Relaxed crystal structures

Li2CuVS4 (P-42m), relaxed in r2SCAN:
{"group": "P-42m", "cell": {"a": 5.941, "c": 5.339}, "sites": [["V", "1a", 0, 0, 0], ["Li", "2e", 0.5, 0, 0], ["Cu", "1c", 0, 0, 0.5], ["S", "4n", 0.212, 0.212, 0.2316]]}

Li2CuTaSe4 (P-42m), relaxed in r2SCAN:
{"group": "P-42m", "cell": {"a": 6.269, "c": 5.639}, "sites": [["Ta", "1a", 0, 0, 0], ["Li", "2e", 0.5, 0, 0], ["Cu", "1c", 0, 0, 0.5], ["Se", "4n", 0.2233, 0.2233, 0.2451]]}

Li2CuVS4 (P222), relaxed in r2SCAN:
{"group": "P222", "cell": {"a": 5.99, "b": 5.684, "c": 5.324}, "sites": [["V", "1a", 0, 0, 0], ["Li", "1b", 0.5, 0, 0], ["Li", "1g", 0, 0.5, 0.5], ["Cu", "1d", 0, 0, 0.5], ["S", "4u", 0.2126, 0.2199, 0.2313]]}

LiCu2VS4 (P222), relaxed in r2SCAN:
{"group": "P222", "cell": {"a": 5.406, "b": 5.735, "c": 5.339}, "sites": [["V", "1a", 0, 0, 0], ["Cu", "1b", 0.5, 0, 0], ["Li", "1g", 0, 0.5, 0.5], ["Cu", "1d", 0, 0, 0.5], ["S", "4u", 0.2343, 0.2216, 0.2327]]}

Li2CuVS4 (Pma2), relaxed in r2SCAN:
{"group": "Pma2", "cell": {"a": 7.775, "b": 8.103, "c": 5.943}, "sites": [["Cu", "2a", 0, 0, 0.02], ["Li", "2b", 0, 0.5, 1.0126], ["V", "2c", 0.25, 0.2281, 0.023], ["Li", "2c", 0.25, 0.22, 0.5228], ["S", "2c", 0.25, 0.0047, 0.2287], ["S", "2c", 0.25, 0.4395, 0.2406], ["S", "4d", 0.0236, 0.2347, 0.8101]]}

Li2CuVS4 (I-42m), relaxed in r2SCAN:
{"group": "I-42m", "cell": {"a": 5.292, "c": 11.016}, "sites": [["V", "2a", 0, 0, 0], ["Cu", "2b", 0, 0, 0.5], ["Li", "4d", 0, 0.5, 0.25], ["S", "8i", 0.2389, 0.2389, 0.1112]]}

Li2CuVS4 (P222), relaxed in r2SCAN:
{"group": "P222", "cell": {"a": 5.971, "b": 11.61, "c": 5.336}, "sites": [["V", "2m", 0, 0.2571, 0], ["Cu", "2n", 0, 0.2507, 0.5], ["Li", "2o", 0.5, 0.2578, 0], ["Li", "1a", 0, 0, 0], ["Li", "1g", 0, 0.5, 0.5], ["S", "4u", 0.2126, 0.3628, 0.2359], ["S", "4u", 0.7872, 0.1474, 0.2271]]}
